Relaxed structures from a DFT study of the reaction SiH2Cl2(g) → SiH2Cl* + Cl* (dissociative adsorption; SiH2Cl goes to the N atom and Cl to the Ga atom) at two bonded surface atoms (bare Ga and bare N) on clean GaN(10-10)

They can include metastable forms and reference structures, such as a clean host or a free molecule. Learned potentials proposed many of the starting structures, and made any amorphous part.

A slab (Ga48H16N48), relaxed in r2SCAN+rVV10 with the first 48 atoms held:
112
Lattice="12.7076 0 0 0 10.3482 0 0 0 27.5" pbc="T T F"
H 0 4.658 6
H 3.177 4.658 6
H 6.354 4.658 6
H 9.531 4.658 6
H 0 9.832 6
H 3.177 9.832 6
H 6.354 9.832 6
H 9.531 9.832 6
H 0 2.281 6.529
H 3.177 2.281 6.529
H 6.354 2.281 6.529
H 9.531 2.281 6.529
H 0 7.455 6.529
H 3.177 7.455 6.529
H 6.354 7.455 6.529
H 9.531 7.455 6.529
Ga 0 0 7.483
Ga 3.177 0 7.483
Ga 6.354 0 7.483
Ga 9.531 0 7.483
N 0 1.949 7.483
N 3.177 1.949 7.483
N 6.354 1.949 7.483
N 9.531 1.949 7.483
Ga 0 5.174 7.483
Ga 3.177 5.174 7.483
Ga 6.354 5.174 7.483
Ga 9.531 5.174 7.483
N 0 7.123 7.483
N 3.177 7.123 7.483
N 6.354 7.123 7.483
N 9.531 7.123 7.483
Ga 1.589 2.587 8.4
Ga 4.765 2.587 8.4
Ga 7.942 2.587 8.4
Ga 11.119 2.587 8.4
N 1.589 4.536 8.4
N 4.765 4.536 8.4
N 7.942 4.536 8.4
N 11.119 4.536 8.4
Ga 1.589 7.761 8.4
Ga 4.765 7.761 8.4
Ga 7.942 7.761 8.4
Ga 11.119 7.761 8.4
N 1.589 9.71 8.4
N 4.765 9.71 8.4
N 7.942 9.71 8.4
N 11.119 9.71 8.4
N 1.589 1.923 10.221
N 4.765 1.923 10.221
N 7.942 1.923 10.221
N 11.119 1.923 10.221
Ga 1.589 5.133 10.246
Ga 4.765 5.133 10.246
Ga 7.942 5.133 10.246
Ga 11.119 5.133 10.246
N 1.589 7.097 10.221
N 4.765 7.097 10.221
N 7.942 7.098 10.221
N 11.119 7.097 10.221
Ga 1.588 10.307 10.246
Ga 4.765 10.307 10.246
Ga 7.942 10.307 10.246
Ga 11.119 10.307 10.246
Ga 0 2.587 11.107
Ga 3.177 2.586 11.108
Ga 6.354 2.586 11.108
Ga 9.531 2.586 11.108
Ga 0 7.761 11.108
Ga 3.177 7.761 11.107
Ga 6.354 7.761 11.108
Ga 9.531 7.76 11.108
N 0 4.522 11.163
N 3.177 4.522 11.163
N 6.354 4.522 11.163
N 9.531 4.522 11.163
N 0 9.696 11.163
N 3.177 9.696 11.163
N 6.354 9.696 11.163
N 9.531 9.696 11.163
N 0 1.903 12.998
N 3.177 1.903 12.998
N 6.354 1.903 12.998
N 9.531 1.903 12.998
N 0 7.077 12.998
N 3.177 7.077 12.998
N 6.354 7.077 12.998
N 9.531 7.077 12.998
Ga 0 5.131 13.087
Ga 3.177 5.131 13.087
Ga 6.354 5.131 13.087
Ga 9.531 5.131 13.087
Ga 0 10.305 13.087
Ga 3.177 10.305 13.087
Ga 6.354 10.305 13.087
Ga 9.531 10.305 13.087
Ga 1.588 2.724 13.637
Ga 4.765 2.724 13.637
Ga 7.942 2.724 13.637
Ga 11.119 2.724 13.636
Ga 1.589 7.898 13.637
Ga 4.765 7.898 13.637
Ga 7.942 7.898 13.637
Ga 11.119 7.898 13.636
N 1.588 4.514 13.891
N 4.765 4.514 13.891
N 7.942 4.514 13.891
N 11.119 4.514 13.891
N 1.588 9.688 13.891
N 4.765 9.688 13.891
N 7.942 9.689 13.891
N 11.119 9.688 13.891

A slab (Cl2Ga48H18N48Si), relaxed in r2SCAN+rVV10 with the first 48 atoms held:
117
Lattice="12.7076 0 0 0 10.3482 0 0 0 27.5" pbc="T T F"
H 0 4.658 6
H 3.177 4.658 6
H 6.354 4.658 6
H 9.531 4.658 6
H 0 9.832 6
H 3.177 9.832 6
H 6.354 9.832 6
H 9.531 9.832 6
H 0 2.281 6.529
H 3.177 2.281 6.529
H 6.354 2.281 6.529
H 9.531 2.281 6.529
H 0 7.455 6.529
H 3.177 7.455 6.529
H 6.354 7.455 6.529
H 9.531 7.455 6.529
Ga 0 0 7.483
Ga 3.177 0 7.483
Ga 6.354 0 7.483
Ga 9.531 0 7.483
N 0 1.949 7.483
N 3.177 1.949 7.483
N 6.354 1.949 7.483
N 9.531 1.949 7.483
Ga 0 5.174 7.483
Ga 3.177 5.174 7.483
Ga 6.354 5.174 7.483
Ga 9.531 5.174 7.483
N 0 7.123 7.483
N 3.177 7.123 7.483
N 6.354 7.123 7.483
N 9.531 7.123 7.483
Ga 1.589 2.587 8.4
Ga 4.765 2.587 8.4
Ga 7.942 2.587 8.4
Ga 11.119 2.587 8.4
N 1.589 4.536 8.4
N 4.765 4.536 8.4
N 7.942 4.536 8.4
N 11.119 4.536 8.4
Ga 1.589 7.761 8.4
Ga 4.765 7.761 8.4
Ga 7.942 7.761 8.4
Ga 11.119 7.761 8.4
N 1.589 9.71 8.4
N 4.765 9.71 8.4
N 7.942 9.71 8.4
N 11.119 9.71 8.4
N 1.593 1.921 10.221
N 4.765 1.926 10.217
N 7.938 1.921 10.221
N 11.119 1.922 10.222
Ga 1.586 5.137 10.241
Ga 4.765 5.131 10.242
Ga 7.945 5.137 10.241
Ga 11.119 5.132 10.245
N 1.593 7.104 10.221
N 4.765 7.097 10.212
N 7.938 7.104 10.221
N 11.119 7.099 10.223
Ga 1.59 10.308 10.247
Ga 4.765 10.319 10.233
Ga 7.941 10.308 10.247
Ga 11.119 10.306 10.25
Ga 0.003 2.585 11.108
Ga 3.184 2.594 11.115
Ga 6.346 2.594 11.115
Ga 9.528 2.585 11.108
N 3.171 4.526 11.145
N 6.359 4.526 11.145
Ga 3.192 7.746 11.121
Ga 6.339 7.746 11.121
Ga 0.004 7.758 11.109
Ga 9.527 7.758 11.109
N -0.001 4.521 11.159
N 9.531 4.521 11.159
N 0.005 9.696 11.171
N 3.198 9.691 11.177
N 6.333 9.691 11.177
N 9.526 9.696 11.171
N 0.003 1.9 13.002
N 3.186 1.898 12.982
N 6.345 1.898 12.982
N 9.528 1.9 13.002
N 0.002 7.077 13.001
N 3.185 7.099 12.98
N 6.346 7.099 12.979
N 9.529 7.077 13.001
Ga 3.137 10.316 13.036
Ga 6.393 10.316 13.036
Ga 0.001 5.127 13.084
Ga 3.181 5.134 13.066
Ga 6.349 5.134 13.065
Ga 9.529 5.127 13.083
Ga 0.001 10.304 13.098
Ga 9.53 10.303 13.098
Ga 1.6 2.722 13.631
Ga 7.931 2.722 13.631
Ga 11.119 2.722 13.637
Ga 1.596 7.882 13.641
Ga 7.934 7.882 13.641
Ga 11.119 7.891 13.64
Ga 4.765 2.709 13.744
N 4.765 4.524 13.831
N 1.594 4.513 13.873
N 7.937 4.513 13.873
N 11.119 4.513 13.886
Ga 4.766 7.688 13.878
N 1.6 9.681 13.904
N 7.931 9.68 13.904
N 11.119 9.683 13.898
N 4.766 9.686 14.003
Si 4.766 9.997 15.711
Cl 4.763 1.842 15.973
Cl 4.768 7.162 16.014
H 3.503 9.743 16.411
H 6.028 9.746 16.411
